Relaxed crystal structures

Pd3Pt (I4/mmm), relaxed in r2SCAN:
{"group": "I4/mmm", "cell": {"a": 3.916, "c": 7.842}, "sites": [["Pt", "2a", 0, 0, 0], ["Pd", "2b", 0, 0, 0.5], ["Pd", "4d", 0, 0.5, 0.25]]}
